Relaxed structures from a DFT study of perovskite SrTiO3; (001) film at 0% biaxial strain

They can include metastable forms, forms that only their symmetry keeps from distorting, and reference structures, such as a clean host or a free molecule. Many lattices were held, and may come from another functional. Learned potentials proposed many of the starting structures, and made any amorphous part.

A crystal, started in the perovskite structure (12 O, 4 Sr and 4 Ti atoms), relaxed in PBEsol while clamped as a (001) film:
20
Lattice="3.8975 0.0046 3.8935 -3.888 0.0046 3.8935 0 -7.7855 0" pbc="T T T"
Sr 0.014 -3.899 0.083
Sr 0.014 -0.006 0.083
O 0.059 -2.017 1.888
Ti -1.938 -5.851 2.038
Ti 1.954 -5.851 2.037
Ti -1.939 -1.958 2.037
Ti 1.955 -1.959 2.038
O -1.774 -7.746 2.087
O 0.059 -5.686 2.084
O 2.108 -5.896 3.935
O -1.982 -5.695 3.935
O -1.785 -2.003 3.935
O 1.911 -1.802 3.935
Sr 0.018 -3.894 3.976
Sr 0.019 -0.001 3.976
O -1.993 -7.741 5.779
O 0.064 -5.905 5.782
O 1.9 -3.849 5.779
O -1.769 -3.848 5.98
O 0.064 -1.789 5.978

A crystal, started in the perovskite structure (12 O, 4 Sr and 4 Ti atoms), relaxed in r2SCAN+rVV10 while clamped as a (001) film:
20
Lattice="3.9003 0.0031 3.899 -3.8943 0.0031 3.899 0 -7.7947 0" pbc="T T T"
Sr 0.023 -7.791 0.073
Sr 0.023 -3.894 0.073
O 1.907 -7.761 1.932
O 0.053 -2.01 1.93
Ti -1.932 -5.85 2.03
Ti 1.964 -5.849 2.03
Ti -1.933 -1.951 2.03
Ti 1.965 -1.952 2.03
O -1.801 -7.761 2.06
O 0.053 -5.718 2.062
O 2.07 -5.875 3.946
O -1.96 -5.747 3.946
O -1.828 -1.978 3.946
O 1.937 -1.849 3.946
Sr 0.026 -7.788 3.972
Sr 0.026 -3.89 3.972
O 0.056 -5.904 5.829
O 1.91 -3.861 5.831
O -1.798 -3.861 5.959
O 0.056 -1.818 5.961
